Relaxed structures from a DFT study of interstitial F at the coincidence interface of Si-terminated CoSi2(111) with Ta-terminated WC-type TaN(0001)

They can include metastable forms and reference structures, such as a clean host or a free molecule. Learned potentials proposed many of the starting structures, and made any amorphous part.

A periodic cell (Co35FN36Si70Ta48), relaxed in r2SCAN with the first 45 atoms held:
190
Lattice="9.3964 3.255 0 -7.5171 6.51 0 -0.1639 0.9145 26.5371" pbc="T T T"
Si 1.687 0.742 0.128
Si -0.131 4.011 0.103
Si 3.576 4.045 0.129
Si 7.318 3.988 0.099
Si -3.946 4.058 0.101
Si -2.024 7.272 0.135
Si 1.707 7.274 0.096
N 1.868 2.199 21.622
N -0.972 2.737 21.575
N 6.531 3.838 21.599
N 3.727 4.382 21.619
N 0.939 4.903 21.608
N -1.88 5.462 21.583
N -4.708 6.033 21.604
N 5.61 6.568 21.572
N -2.832 8.194 21.626
N 2.803 7.103 21.67
N -0.011 7.632 21.677
N 1.852 9.805 21.669
Ta 0.573 3.221 23.025
Ta 5.259 4.99 23.018
Ta -3.072 6.56 23.031
Ta -2.212 3.837 23.082
Ta 8.086 4.396 23.073
Ta 2.438 5.461 23.113
Ta -0.325 5.97 23.085
Ta -5.94 7.055 23.11
Ta 4.397 7.661 23.074
Ta -1.253 8.77 23.114
Ta 3.425 2.756 23.169
Ta 1.547 8.18 23.328
Si 5.187 3.729 25.204
Si 1.699 3.808 25.207
Si 3.328 7.011 25.234
Si -0.369 7.232 25.238
Si -4.138 7.261 25.209
Si 1.672 10.322 25.232
Si -2.219 3.852 25.54
Co -0.35 2.758 25.626
Co -2.204 6.015 25.647
Co 5.301 6.028 25.629
Co -5.937 5.936 25.697
Co 1.456 6.027 25.702
Co -0.284 9.345 25.703
Co 3.421 2.764 26.134
Si -0.177 1.846 1.567
Si -5.809 5.102 1.579
Si -2.04 5.112 1.574
Si 1.7 5.111 1.582
Si 5.46 5.12 1.569
Si -0.163 8.37 1.583
Si 3.59 1.857 1.787
Co -3.923 4.028 2.337
Co -0.175 4.016 2.34
Co 7.341 4.034 2.337
Co 1.71 7.278 2.343
Co 1.674 0.75 2.37
Co 3.587 4.064 2.376
Co -2.013 7.264 2.38
Si -2.053 2.943 3.138
Si 1.698 2.943 3.142
Si 5.477 2.951 3.145
Si -3.926 6.188 3.139
Si -0.147 6.176 3.146
Si 3.593 6.223 3.141
Si 1.682 9.44 3.14
Si 1.705 0.774 4.668
Si -3.925 4.033 4.65
Si -0.177 4.03 4.655
Si 3.587 4.033 4.676
Si 7.345 4.035 4.652
Si -2.042 7.291 4.679
Si 1.708 7.282 4.658
Co -2.056 2.949 5.433
Co 1.702 2.945 5.424
Co 5.475 2.955 5.431
Co -3.922 6.207 5.419
Co -0.168 6.198 5.435
Co 3.595 6.201 5.426
Co 1.703 9.455 5.42
Si -0.178 1.862 6.179
Si 3.591 1.869 6.178
Si -2.047 5.118 6.195
Si 1.713 5.117 6.183
Si 5.471 5.12 6.219
Si -0.168 8.371 6.192
Si 3.593 8.374 6.156
Si -2.081 2.962 7.723
Si 1.686 2.954 7.709
Si 5.484 2.969 7.716
Si -3.896 6.236 7.702
Si -0.167 6.201 7.731
Si 3.603 6.185 7.711
Si 1.716 9.452 7.705
Co 3.646 8.354 8.44
Co -0.223 1.871 8.49
Co 3.603 1.913 8.475
Co -2.054 5.123 8.508
Co 1.726 5.114 8.48
Co -0.17 8.383 8.495
Co 5.461 5.117 8.555
Si -5.807 7.293 9.086
Si 1.738 7.299 9.183
Si -3.895 4.026 9.321
Si -0.164 4.05 9.267
Si 7.327 4.022 9.307
Si 3.577 4.05 9.32
Si -2.056 7.303 9.268
Si -0.212 1.874 10.733
Si 3.544 1.891 10.724
Si 1.73 5.154 10.736
Si -0.184 8.402 10.739
Si 3.661 8.362 10.686
Si -2.033 5.13 10.753
Si 5.457 5.111 10.822
Co -5.863 7.293 11.293
Co 1.802 7.372 11.445
Co -0.117 4.088 11.604
Co -2.107 7.309 11.598
Co 7.228 3.935 11.788
Co -3.816 3.956 11.818
Co 3.511 4.121 11.81
Si -0.013 6.389 12.046
Si -1.888 2.802 12.22
Si 1.71 2.809 12.212
Si 5.279 2.935 12.158
Si -4.19 6.23 12.204
Si 3.614 6.308 12.161
Si 1.779 9.545 12.22
F -1.917 5.42 13.377
Ta 5.306 4.928 14.151
Ta 3.438 2.792 14.31
Ta 8.12 4.345 14.335
Ta 2.462 5.455 14.323
Ta -5.96 7.119 14.256
Ta 4.372 7.659 14.325
Ta -1.224 8.694 14.347
Ta 0.558 3.292 14.407
Ta 1.555 8.122 14.354
Ta -2.243 3.8 14.491
Ta -0.305 5.987 14.508
Ta -3.145 6.614 14.473
N 1.862 2.222 15.799
N 6.554 3.833 15.78
N 3.743 4.384 15.76
N -4.719 6.029 15.819
N 5.586 6.546 15.813
N 2.809 7.077 15.819
N -2.826 8.206 15.849
N 1.867 9.79 15.792
N -0.982 2.731 15.861
N 0.93 4.909 15.881
N -1.91 5.468 15.913
N 0.004 7.622 15.873
Ta 5.301 4.918 17.228
Ta 3.427 2.758 17.257
Ta 0.607 3.288 17.284
Ta -2.221 3.829 17.305
Ta 8.122 4.37 17.264
Ta 2.494 5.465 17.268
Ta -0.326 6.007 17.325
Ta -3.158 6.561 17.304
Ta -5.973 7.095 17.253
Ta 4.359 7.637 17.262
Ta 1.556 8.177 17.285
Ta -1.268 8.724 17.274
N 1.866 2.205 18.718
N -0.961 2.74 18.727
N 6.553 3.837 18.708
N 3.739 4.38 18.709
N 0.932 4.92 18.734
N -1.897 5.466 18.741
N -4.727 6.011 18.721
N 5.605 6.547 18.712
N 2.799 7.096 18.735
N -0.01 7.643 18.75
N -2.837 8.192 18.73
N 1.861 9.8 18.729
Ta 3.426 2.755 20.185
Ta 0.612 3.289 20.168
Ta -2.214 3.836 20.167
Ta 8.119 4.37 20.174
Ta 5.299 4.922 20.151
Ta 2.491 5.469 20.188
Ta -0.32 6.009 20.195
Ta -3.151 6.558 20.173
Ta -5.974 7.093 20.184
Ta 4.359 7.644 20.176
Ta 1.549 8.18 20.234
Ta -1.27 8.721 20.191

A periodic cell (Co35FN36Si70Ta48), relaxed in r2SCAN with the first 45 atoms held:
190
Lattice="9.3964 3.255 0 -7.5171 6.51 0 -0.1639 0.9145 26.5371" pbc="T T T"
Si 1.687 0.742 0.128
Si -0.131 4.011 0.103
Si 3.576 4.045 0.129
Si 7.318 3.988 0.099
Si -3.946 4.058 0.101
Si -2.024 7.272 0.135
Si 1.707 7.274 0.096
N 1.868 2.199 21.622
N -0.972 2.737 21.575
N 6.531 3.838 21.599
N 3.727 4.382 21.619
N 0.939 4.903 21.608
N -1.88 5.462 21.583
N -4.708 6.033 21.604
N 5.61 6.568 21.572
N -2.832 8.194 21.626
N 2.803 7.103 21.67
N -0.011 7.632 21.677
N 1.852 9.805 21.669
Ta 0.573 3.221 23.025
Ta 5.259 4.99 23.018
Ta -3.072 6.56 23.031
Ta -2.212 3.837 23.082
Ta 8.086 4.396 23.073
Ta 2.438 5.461 23.113
Ta -0.325 5.97 23.085
Ta -5.94 7.055 23.11
Ta 4.397 7.661 23.074
Ta -1.253 8.77 23.114
Ta 3.425 2.756 23.169
Ta 1.547 8.18 23.328
Si 5.187 3.729 25.204
Si 1.699 3.808 25.207
Si 3.328 7.011 25.234
Si -0.369 7.232 25.238
Si -4.138 7.261 25.209
Si 1.672 10.322 25.232
Si -2.219 3.852 25.54
Co -0.35 2.758 25.626
Co -2.204 6.015 25.647
Co 5.301 6.028 25.629
Co -5.937 5.936 25.697
Co 1.456 6.027 25.702
Co -0.284 9.345 25.703
Co 3.421 2.764 26.134
Si -0.219 1.832 1.566
Si -2.085 5.1 1.575
Si 1.659 5.097 1.583
Si 5.419 5.107 1.571
Si 3.544 8.342 1.579
Si -0.205 8.358 1.584
Si 3.528 1.838 1.786
Co -3.974 4.01 2.339
Co -0.227 4 2.339
Co 7.291 4.018 2.336
Co 1.659 7.26 2.343
Co 1.618 0.73 2.372
Co 3.537 4.046 2.373
Co -2.069 7.25 2.376
Si -2.112 2.922 3.136
Si 1.638 2.923 3.137
Si 5.417 2.932 3.14
Si -3.988 6.168 3.139
Si -0.208 6.158 3.141
Si 3.533 6.202 3.144
Si 1.622 9.418 3.142
Si 1.59 0.738 4.668
Si -4.037 3.999 4.654
Si -0.288 3.995 4.654
Si 3.475 4.002 4.672
Si 7.24 4.002 4.651
Si 1.598 7.245 4.658
Si -2.156 7.256 4.677
Co -2.174 2.912 5.432
Co 1.585 2.91 5.415
Co 5.36 2.924 5.423
Co -4.045 6.17 5.419
Co -0.289 6.158 5.431
Co 3.476 6.164 5.432
Co 1.587 9.411 5.423
Si -0.3 1.819 6.17
Si 3.469 1.832 6.158
Si -2.176 5.079 6.193
Si 1.586 5.077 6.183
Si 5.343 5.083 6.22
Si -0.295 8.329 6.183
Si 3.469 8.332 6.171
Si -2.247 2.91 7.725
Si 1.499 2.905 7.698
Si 5.306 2.926 7.707
Si 3.426 6.121 7.719
Si -4.09 6.175 7.701
Si -0.347 6.152 7.729
Si 1.541 9.385 7.707
Co 3.41 1.875 8.443
Co -0.396 1.799 8.475
Co -2.244 5.07 8.505
Co 1.533 5.053 8.485
Co -0.361 8.333 8.479
Co 3.443 8.28 8.469
Co 5.292 5.065 8.56
Si -5.983 7.233 9.077
Si 1.521 7.23 9.215
Si -2.261 7.256 9.223
Si -4.093 3.971 9.318
Si -0.364 3.974 9.254
Si 3.392 4.009 9.322
Si 7.148 3.961 9.31
Si -0.4 1.763 10.727
Si 3.333 1.856 10.688
Si 1.484 5.066 10.729
Si -0.432 8.329 10.73
Si 3.405 8.264 10.716
Si -2.289 5.058 10.762
Si 5.257 5.057 10.829
Co -6.03 7.176 11.281
Co 1.454 7.248 11.496
Co -2.407 7.272 11.528
Co -0.402 3.947 11.567
Co -4.013 3.903 11.831
Co 7.069 3.853 11.805
Co 3.343 4.099 11.82
Si -0.557 6.264 12.001
Si 1.561 2.647 12.196
Si -2.152 2.716 12.179
Si 5.111 2.88 12.152
Si -4.316 6.145 12.219
Si 3.38 6.331 12.216
Si 1.604 9.452 12.215
F 1.028 4.959 13.371
Ta 5.352 4.938 14.145
Ta -5.95 7.114 14.249
Ta 3.457 2.767 14.304
Ta 8.127 4.378 14.322
Ta 4.443 7.675 14.344
Ta -1.209 8.7 14.327
Ta -2.173 3.904 14.375
Ta -3.069 6.589 14.384
Ta 1.607 8.151 14.395
Ta 0.587 3.287 14.461
Ta 2.592 5.484 14.475
Ta -0.305 6.04 14.511
N 1.88 2.215 15.808
N -0.951 2.753 15.849
N 6.584 3.849 15.762
N 3.792 4.368 15.805
N -4.68 6.037 15.8
N 5.651 6.564 15.787
N -2.796 8.205 15.825
N 1.884 9.805 15.799
N 0.962 4.922 15.907
N -1.865 5.5 15.889
N 2.855 7.098 15.86
N 0.02 7.654 15.881
Ta 5.334 4.931 17.227
Ta 3.453 2.759 17.258
Ta 0.63 3.293 17.299
Ta -2.192 3.845 17.272
Ta 8.145 4.383 17.257
Ta 2.523 5.472 17.308
Ta -0.305 6.021 17.327
Ta -3.131 6.57 17.279
Ta -5.949 7.1 17.252
Ta 4.394 7.648 17.267
Ta 1.577 8.188 17.297
Ta -1.248 8.735 17.27
N 1.884 2.207 18.723
N -0.95 2.748 18.722
N 6.571 3.845 18.705
N 3.762 4.38 18.719
N 0.944 4.926 18.744
N -1.883 5.472 18.733
N -4.705 6.019 18.715
N 5.633 6.556 18.705
N 2.817 7.106 18.747
N -2.82 8.194 18.724
N 1.876 9.809 18.73
N 0.004 7.652 18.752
Ta 3.436 2.757 20.187
Ta 0.62 3.292 20.17
Ta -2.204 3.84 20.161
Ta 8.127 4.374 20.173
Ta 5.311 4.926 20.151
Ta 2.5 5.472 20.197
Ta -0.314 6.013 20.196
Ta -3.141 6.561 20.167
Ta -5.964 7.096 20.184
Ta 4.372 7.649 20.176
Ta 1.557 8.184 20.238
Ta -1.262 8.724 20.189

A periodic cell (Co35FN36Si70Ta48), relaxed in r2SCAN with the first 45 atoms held:
190
Lattice="9.3964 3.255 0 -7.5171 6.51 0 -0.1639 0.9145 26.5371" pbc="T T T"
Si 1.687 0.742 0.128
Si -0.131 4.011 0.103
Si 3.576 4.045 0.129
Si 7.318 3.988 0.099
Si -3.946 4.058 0.101
Si -2.024 7.272 0.135
Si 1.707 7.274 0.096
N 1.868 2.199 21.622
N -0.972 2.737 21.575
N 6.531 3.838 21.599
N 3.727 4.382 21.619
N 0.939 4.903 21.608
N -1.88 5.462 21.583
N -4.708 6.033 21.604
N 5.61 6.568 21.572
N -2.832 8.194 21.626
N 2.803 7.103 21.67
N -0.011 7.632 21.677
N 1.852 9.805 21.669
Ta 0.573 3.221 23.025
Ta 5.259 4.99 23.018
Ta -3.072 6.56 23.031
Ta -2.212 3.837 23.082
Ta 8.086 4.396 23.073
Ta 2.438 5.461 23.113
Ta -0.325 5.97 23.085
Ta -5.94 7.055 23.11
Ta 4.397 7.661 23.074
Ta -1.253 8.77 23.114
Ta 3.425 2.756 23.169
Ta 1.547 8.18 23.328
Si 5.187 3.729 25.204
Si 1.699 3.808 25.207
Si 3.328 7.011 25.234
Si -0.369 7.232 25.238
Si -4.138 7.261 25.209
Si 1.672 10.322 25.232
Si -2.219 3.852 25.54
Co -0.35 2.758 25.626
Co -2.204 6.015 25.647
Co 5.301 6.028 25.629
Co -5.937 5.936 25.697
Co 1.456 6.027 25.702
Co -0.284 9.345 25.703
Co 3.421 2.764 26.134
Si -0.182 1.791 1.566
Si -2.044 5.06 1.574
Si 1.696 5.056 1.582
Si 5.458 5.065 1.571
Si -0.166 8.316 1.583
Si 3.582 8.305 1.579
Si 3.582 1.78 1.788
Co -3.929 3.966 2.336
Co -0.179 3.952 2.338
Co 7.336 3.969 2.336
Co 1.705 7.212 2.344
Co 1.663 0.685 2.373
Co 3.585 3.994 2.372
Co -2.016 7.2 2.382
Si -2.059 2.87 3.13
Si 1.694 2.868 3.14
Si 5.472 2.874 3.148
Si -3.933 6.114 3.141
Si -0.152 6.102 3.147
Si 3.589 6.147 3.137
Si 1.674 9.364 3.142
Si -3.938 3.9 4.649
Si 7.333 3.893 4.649
Si -0.185 3.89 4.652
Si 3.582 3.89 4.676
Si -5.827 7.14 4.669
Si -2.049 7.145 4.681
Si 1.702 7.142 4.659
Co -2.073 2.802 5.418
Co 1.697 2.796 5.42
Co 5.468 2.802 5.435
Co -0.171 6.047 5.436
Co -3.939 6.064 5.421
Co 3.588 6.054 5.424
Co 1.687 9.3 5.424
Si -0.19 1.709 6.149
Si 3.584 1.715 6.186
Si -2.059 4.964 6.178
Si 1.707 4.96 6.183
Si 5.458 4.958 6.216
Si -0.182 8.208 6.203
Si 3.58 8.219 6.173
Si -2.093 2.733 7.708
Si 1.685 2.723 7.701
Si 5.478 2.751 7.721
Si -3.93 6.01 7.707
Si -0.188 5.982 7.731
Si 3.585 5.966 7.714
Si 1.699 9.194 7.708
Co -0.239 1.599 8.434
Co 3.606 1.679 8.492
Co -2.084 4.887 8.478
Co 1.709 4.886 8.48
Co -0.186 8.143 8.516
Co 3.608 8.117 8.472
Co 5.449 4.897 8.553
Si -5.824 7.067 9.088
Si -0.19 3.778 9.163
Si -3.928 3.797 9.317
Si 3.574 3.816 9.308
Si 7.299 3.769 9.319
Si -2.061 7.043 9.283
Si 1.708 7.052 9.255
Si -0.24 1.528 10.684
Si -2.061 4.809 10.733
Si 1.728 4.841 10.725
Si -3.942 8.127 10.736
Si 3.61 8.113 10.724
Si 5.446 4.857 10.824
Si -0.199 8.077 10.762
Co -5.821 7.043 11.296
Co -0.169 3.645 11.413
Co -2.069 6.921 11.638
Co 1.742 7.044 11.572
Co 7.192 3.678 11.822
Co -3.831 3.751 11.814
Co 3.529 3.885 11.797
Si -0.094 5.712 12.009
Si -1.963 2.575 12.172
Si 1.705 2.558 12.214
Si 5.235 2.609 12.208
Si -4.107 5.969 12.217
Si 3.639 6.073 12.156
Si 1.819 9.365 12.214
F -0.03 7.744 13.378
Ta 5.317 4.964 14.144
Ta 3.409 2.825 14.332
Ta -2.21 3.91 14.348
Ta 8.143 4.408 14.334
Ta 2.45 5.488 14.33
Ta -5.941 7.131 14.25
Ta 4.402 7.661 14.311
Ta 0.551 3.359 14.354
Ta -3.119 6.636 14.422
Ta -0.36 6.043 14.495
Ta 1.614 8.193 14.47
Ta -1.288 8.805 14.493
N 1.852 2.25 15.787
N -0.976 2.784 15.822
N 6.57 3.902 15.816
N 3.74 4.424 15.773
N -4.705 6.042 15.803
N 5.618 6.583 15.765
N 2.82 7.107 15.846
N 1.882 9.832 15.821
N 0.904 4.95 15.861
N -1.907 5.503 15.887
N -0.002 7.68 15.914
N -2.838 8.246 15.868
Ta 5.304 4.957 17.228
Ta 3.423 2.788 17.265
Ta 0.606 3.317 17.267
Ta -2.214 3.861 17.265
Ta 8.129 4.41 17.265
Ta 2.491 5.491 17.269
Ta -0.33 6.034 17.323
Ta -3.153 6.585 17.289
Ta -5.965 7.121 17.253
Ta 4.369 7.662 17.257
Ta 1.561 8.207 17.318
Ta -1.271 8.759 17.315
N 1.864 2.226 18.716
N -0.961 2.766 18.714
N 6.557 3.868 18.717
N 3.739 4.403 18.711
N 0.93 4.938 18.731
N -1.899 5.481 18.732
N -4.72 6.029 18.715
N 5.614 6.57 18.701
N 2.805 7.112 18.741
N -2.841 8.207 18.738
N 1.865 9.826 18.738
N -0.009 7.66 18.761
Ta 3.425 2.766 20.187
Ta 0.612 3.3 20.163
Ta -2.212 3.847 20.158
Ta 8.12 4.384 20.175
Ta 5.3 4.935 20.151
Ta 2.491 5.479 20.189
Ta -0.321 6.018 20.195
Ta -3.15 6.566 20.171
Ta -5.971 7.104 20.184
Ta 4.363 7.655 20.174
Ta 1.55 8.19 20.241
Ta -1.271 8.732 20.199

A periodic cell (Co35FN36Si70Ta48), relaxed in r2SCAN with the first 45 atoms held:
190
Lattice="9.3964 3.255 0 -7.5171 6.51 0 -0.1639 0.9145 26.5371" pbc="T T T"
Si 1.687 0.742 0.128
Si -0.131 4.011 0.103
Si 3.576 4.045 0.129
Si 7.318 3.988 0.099
Si -3.946 4.058 0.101
Si -2.024 7.272 0.135
Si 1.707 7.274 0.096
N 1.868 2.199 21.622
N -0.972 2.737 21.575
N 6.531 3.838 21.599
N 3.727 4.382 21.619
N 0.939 4.903 21.608
N -1.88 5.462 21.583
N -4.708 6.033 21.604
N 5.61 6.568 21.572
N -2.832 8.194 21.626
N 2.803 7.103 21.67
N -0.011 7.632 21.677
N 1.852 9.805 21.669
Ta 0.573 3.221 23.025
Ta 5.259 4.99 23.018
Ta -3.072 6.56 23.031
Ta -2.212 3.837 23.082
Ta 8.086 4.396 23.073
Ta 2.438 5.461 23.113
Ta -0.325 5.97 23.085
Ta -5.94 7.055 23.11
Ta 4.397 7.661 23.074
Ta -1.253 8.77 23.114
Ta 3.425 2.756 23.169
Ta 1.547 8.18 23.328
Si 5.187 3.729 25.204
Si 1.699 3.808 25.207
Si 3.328 7.011 25.234
Si -0.369 7.232 25.238
Si -4.138 7.261 25.209
Si 1.672 10.322 25.232
Si -2.219 3.852 25.54
Co -0.35 2.758 25.626
Co -2.204 6.015 25.647
Co 5.301 6.028 25.629
Co -5.937 5.936 25.697
Co 1.456 6.027 25.702
Co -0.284 9.345 25.703
Co 3.421 2.764 26.134
Si -0.093 1.858 1.571
Si -5.726 5.117 1.584
Si -1.954 5.118 1.574
Si 1.781 5.127 1.583
Si 5.543 5.129 1.567
Si -0.084 8.379 1.58
Si 3.71 1.874 1.79
Co -3.827 4.04 2.336
Co -0.073 4.026 2.341
Co 7.439 4.042 2.332
Co 1.804 7.295 2.343
Co 1.786 0.773 2.367
Co 3.685 4.081 2.376
Co -1.908 7.266 2.386
Si -1.94 2.953 3.128
Si 5.592 2.959 3.139
Si -3.811 6.2 3.147
Si 3.701 6.24 3.135
Si 1.8 9.458 3.134
Si 1.82 2.959 3.151
Si -0.028 6.186 3.154
Si 7.556 4.059 4.643
Si -3.722 4.06 4.651
Si 0.039 4.053 4.656
Si 3.8 4.06 4.676
Si -5.588 7.316 4.674
Si -1.823 7.299 4.683
Si 1.911 7.314 4.658
Co -1.832 2.976 5.415
Co 1.934 2.98 5.441
Co 5.697 2.966 5.416
Co -3.695 6.226 5.436
Co 0.066 6.209 5.448
Co 3.802 6.238 5.416
Co 1.935 9.493 5.417
Si 0.062 1.899 6.172
Si 3.829 1.889 6.187
Si -5.57 5.148 6.18
Si -1.807 5.139 6.208
Si 1.959 5.146 6.227
Si 5.695 5.145 6.154
Si 0.074 8.394 6.171
Si -1.741 3.004 7.702
Si 2.07 3.018 7.726
Si 5.817 2.967 7.696
Si 0.165 6.218 7.734
Si 3.896 6.248 7.702
Si -3.577 6.255 7.729
Si 2.064 9.515 7.704
Co 5.764 5.149 8.441
Co 3.961 1.928 8.488
Co 0.187 1.963 8.479
Co -5.444 5.151 8.479
Co -1.703 5.152 8.532
Co 0.212 8.382 8.473
Co 2.064 5.173 8.56
Si 7.686 4.079 9.056
Si -5.439 7.342 9.179
Si -3.566 4.05 9.267
Si 0.192 4.123 9.326
Si 3.945 4.073 9.321
Si -1.672 7.334 9.278
Si 2.104 7.341 9.298
Si 4.047 1.932 10.731
Si 0.342 2.024 10.726
Si 5.897 5.141 10.682
Si -5.356 5.154 10.726
Si 0.312 8.455 10.723
Si -1.628 5.166 10.796
Si 2.144 5.194 10.821
Co 7.889 4.138 11.249
Co -5.337 7.353 11.438
Co -1.576 7.342 11.605
Co -3.432 3.934 11.656
Co 3.986 4.05 11.788
Co 0.287 4.271 11.847
Co 2.294 7.402 11.76
Si -3.589 6.059 12.084
Si 4.08 6.19 12.134
Si -1.48 2.85 12.214
Si 2.049 2.939 12.227
Si 6.136 3.23 12.166
Si 0.403 6.491 12.184
Si 2.118 9.636 12.209
F -2.996 8.187 13.371
Ta 2.388 5.461 14.176
Ta 8.04 4.329 14.263
Ta 5.234 4.918 14.258
Ta -6.023 7.117 14.348
Ta 4.315 7.667 14.288
Ta 1.487 8.129 14.329
Ta 0.475 3.292 14.355
Ta -2.308 3.861 14.375
Ta -0.461 5.966 14.425
Ta 3.305 2.816 14.457
Ta -3.217 6.522 14.532
Ta -1.312 8.666 14.467
N 1.792 2.223 15.842
N -1.043 2.733 15.806
N 6.504 3.822 15.801
N 3.687 4.407 15.794
N 0.857 4.911 15.81
N 5.542 6.55 15.803
N 2.743 7.075 15.761
N 1.812 9.79 15.788
N -1.979 5.448 15.911
N -4.788 6.001 15.86
N -0.058 7.617 15.866
N -2.896 8.191 15.91
Ta 8.079 4.37 17.248
Ta 5.258 4.923 17.241
Ta 2.44 5.466 17.238
Ta 3.377 2.761 17.301
Ta 0.557 3.291 17.267
Ta -2.264 3.821 17.276
Ta -0.372 6.001 17.295
Ta -3.201 6.548 17.326
Ta -6.022 7.089 17.275
Ta 4.312 7.627 17.256
Ta 1.508 8.171 17.272
Ta -1.308 8.72 17.307
N 1.826 2.205 18.73
N -0.994 2.74 18.711
N 6.528 3.84 18.715
N 3.703 4.388 18.716
N 0.897 4.921 18.715
N -1.922 5.458 18.737
N -4.762 6.002 18.73
N 5.578 6.548 18.709
N 2.764 7.09 18.722
N -0.037 7.634 18.747
N -2.868 8.187 18.747
N 1.826 9.796 18.728
Ta 3.408 2.756 20.195
Ta 0.593 3.291 20.162
Ta -2.229 3.835 20.161
Ta 8.103 4.371 20.171
Ta 5.283 4.923 20.154
Ta 2.472 5.469 20.181
Ta -0.336 6.007 20.188
Ta -3.166 6.554 20.179
Ta -5.993 7.091 20.19
Ta 4.342 7.641 20.174
Ta 1.533 8.177 20.23
Ta -1.284 8.719 20.197
